Relaxed crystal structures

ZnGa2GeN4 (P-42m), relaxed in r2SCAN:
{"group": "P-42m", "cell": {"a": 4.513, "c": 4.444}, "sites": [["Zn", "1a", 0, 0, 0], ["Ge", "1d", 0.5, 0.5, 0], ["Ga", "2f", 0.5, 0, 0.5], ["N", "4n", 0.262, 0.262, 0.2489]]}

Ga3AlN4 (P-43m), relaxed in r2SCAN:
{"group": "P-43m", "cell": {"a": 4.466}, "sites": [["Al", "1a", 0, 0, 0], ["Ga", "3c", 0, 0.5, 0.5], ["N", "4e", 0.2447, 0.2447, 0.2447]]}

Ga3Al5N8 (I-43m), relaxed in r2SCAN:
{"group": "I-43m", "cell": {"a": 8.834}, "sites": [["Ga", "12e", 0.2529, 0, 0], ["Al", "12d", 0.25, 0.5, 0], ["Al", "8c", 0.2502, 0.2502, 0.2502], ["N", "8c", 0.1274, 0.1274, 0.1274], ["N", "24g", 0.3715, 0.3715, 0.1211]]}

CaGaSiN3 (Cc), relaxed in r2SCAN:
{"group": "Cc", "cell": {"a": 9.944, "b": 5.716, "c": 5.087, "beta": 90.13}, "sites": [["Ca", "4a", 0, 0.3143, 0.5283], ["Si", "4a", 0.1704, 0.1565, 0.0573], ["Ga", "4a", 0.8239, 0.1622, 0.0623], ["N", "4a", 0.0082, 0.2594, 0.0153], ["N", "4a", 0.2023, 0.1115, 0.3962], ["N", "4a", 0.7861, 0.147, 0.4343]]}

Zn7Ga14Ge10N32 (Pm), relaxed in r2SCAN:
{"group": "Pm", "cell": {"a": 10.936, "b": 12.778, "c": 5.179, "beta": 90}, "sites": [["Ge", "2c", 0, 0.248, 0], ["Zn", "1b", -0.0058, 0.5, 0.0095], ["Ge", "2c", 0.0789, 0.1218, 0.5102], ["Ga", "2c", 0.0795, 0.3746, 0.5116], ["Ga", "2c", 0.2457, 0.1249, 0.0024], ["Ga", "2c", 0.2468, 0.3745, 0.0088], ["Ge", "1a", 0.328, 0, 0.5098], ["Zn", "2c", 0.3317, 0.2505, 0.5104], ["Ge", "1b", 0.3273, 0.5, 0.5104], ["Zn", "1a", 0.4986, 0, 0.0051], ["Ge", "2c", 0.4998, 0.2499, 0.0096], ["Zn", "1b", 0.4957, 0.5, 0.0086], ["Ga", "2c", 0.5817, 0.1245, 0.5098], ["Ga", "2c", 0.5793, 0.3749, 0.5097], ["Ga", "2c", 0.7506, 0.1228, 0.0059], ["Ga", "2c", 0.7478, 0.3742, 0.0083], ["Ge", "1a", 0.8285, 0, 0.5145], ["Zn", "2c", 0.83, 0.2489, 0.5069], ["Ge", "1b", 0.8271, 0.5, 0.5104], ["N", "1a", -0.0045, 0, 0.4208], ["N", "2c", 0.0093, 0.2438, 0.3655], ["N", "1b", -0.0103, 0.5, 0.4038], ["N", "2c", 0.0874, 0.1412, 0.8597], ["N", "2c", 0.0787, 0.3693, 0.8874], ["N", "2c", 0.2414, 0.1166, 0.3831], ["N", "2c", 0.2461, 0.3822, 0.3854], ["N", "1a", 0.3218, 0, 0.868], ["N", "2c", 0.3374, 0.2501, 0.9043], ["N", "1b", 0.3208, 0.5, 0.8698], ["N", "1a", 0.4887, 0, 0.4004], ["N", "2c", 0.5053, 0.2494, 0.3699], ["N", "1b", 0.4897, 0.5, 0.4031], ["N", "2c", 0.5801, 0.1336, 0.8845], ["N", "2c", 0.5804, 0.3678, 0.8853], ["N", "2c", 0.7485, 0.1175, 0.3806], ["N", "2c", 0.7474, 0.3821, 0.3845], ["N", "1a", 0.8102, 0, 0.8596], ["N", "2c", 0.8378, 0.2503, 0.9004], ["N", "1b", 0.8202, 0.5, 0.8691]]}

Zn3Ga4Ge6N14 (P3), relaxed in r2SCAN:
{"group": "P3", "cell": {"a": 8.375, "c": 5.178}, "sites": [["Ga", "3d", 0.2798, 0.855, 0], ["Ge", "3d", 0.7117, 0.1388, -0.0006], ["Ge", "3d", 0.1917, 0.2359, 0.4992], ["Zn", "3d", 0.6167, 0.5235, 0.4964], ["Ga", "1b", "1/3", "2/3", 0.5042], ["N", "1a", 0, 0, 0.4176], ["N", "3d", 0.269, 0.847, 0.3748], ["N", "3d", 0.7193, 0.134, 0.3574], ["N", "3d", 0.2213, 0.2654, 0.8509], ["N", "3d", 0.6266, 0.5216, 0.8932], ["N", "1b", "1/3", "2/3", 0.8802]]}

Zn3Ga4Ge6N14 (P3), relaxed in HSEsol:
{"group": "P3", "cell": {"a": 8.319, "c": 5.138}, "sites": [["Ga", "3d", 0.2803, 0.8552, 0], ["Ge", "3d", 0.7114, 0.1388, -0.0004], ["Ge", "3d", 0.1916, 0.2359, 0.4992], ["Zn", "3d", 0.6167, 0.5235, 0.4966], ["Ga", "1b", "1/3", "2/3", 0.5042], ["N", "1a", 0, 0, 0.4197], ["N", "3d", 0.269, 0.847, 0.3751], ["N", "3d", 0.7193, 0.1339, 0.3577], ["N", "3d", 0.2219, 0.2664, 0.8509], ["N", "3d", 0.6266, 0.5214, 0.8941], ["N", "1b", "1/3", "2/3", 0.8805]]}

Zn6Ga10Ge9N26 (P3), relaxed in r2SCAN:
{"group": "P3", "cell": {"a": 11.442, "c": 5.177}, "sites": [["Ge", "3d", 0.2288, 0.9208, 0], ["Ga", "3d", 0.4649, 0.8468, 0.0071], ["Ga", "3d", 0.9243, 0.6988, -0.0026], ["Ga", "3d", 0.6144, 0.4615, 0.0015], ["Ga", "1c", "2/3", "1/3", 0.5034], ["Zn", "3d", 0.9002, 0.2617, 0.4998], ["Ge", "3d", 0.1253, 0.1783, 0.502], ["Ge", "3d", 0.5921, 0.0228, 0.4993], ["Zn", "3d", 0.2818, 0.796, 0.5038], ["N", "1a", 0, 0, 0.4166], ["N", "3d", 0.2184, 0.9234, 0.3579], ["N", "3d", 0.4688, 0.8573, 0.3784], ["N", "3d", 0.9311, 0.698, 0.3778], ["N", "3d", 0.6003, 0.4486, 0.3772], ["N", "1c", "2/3", "1/3", 0.8795], ["N", "3d", 0.9036, 0.2585, 0.8934], ["N", "3d", 0.139, 0.2025, 0.853], ["N", "3d", 0.5931, 0.0289, 0.8643], ["N", "3d", 0.2855, 0.7997, 0.8975]]}
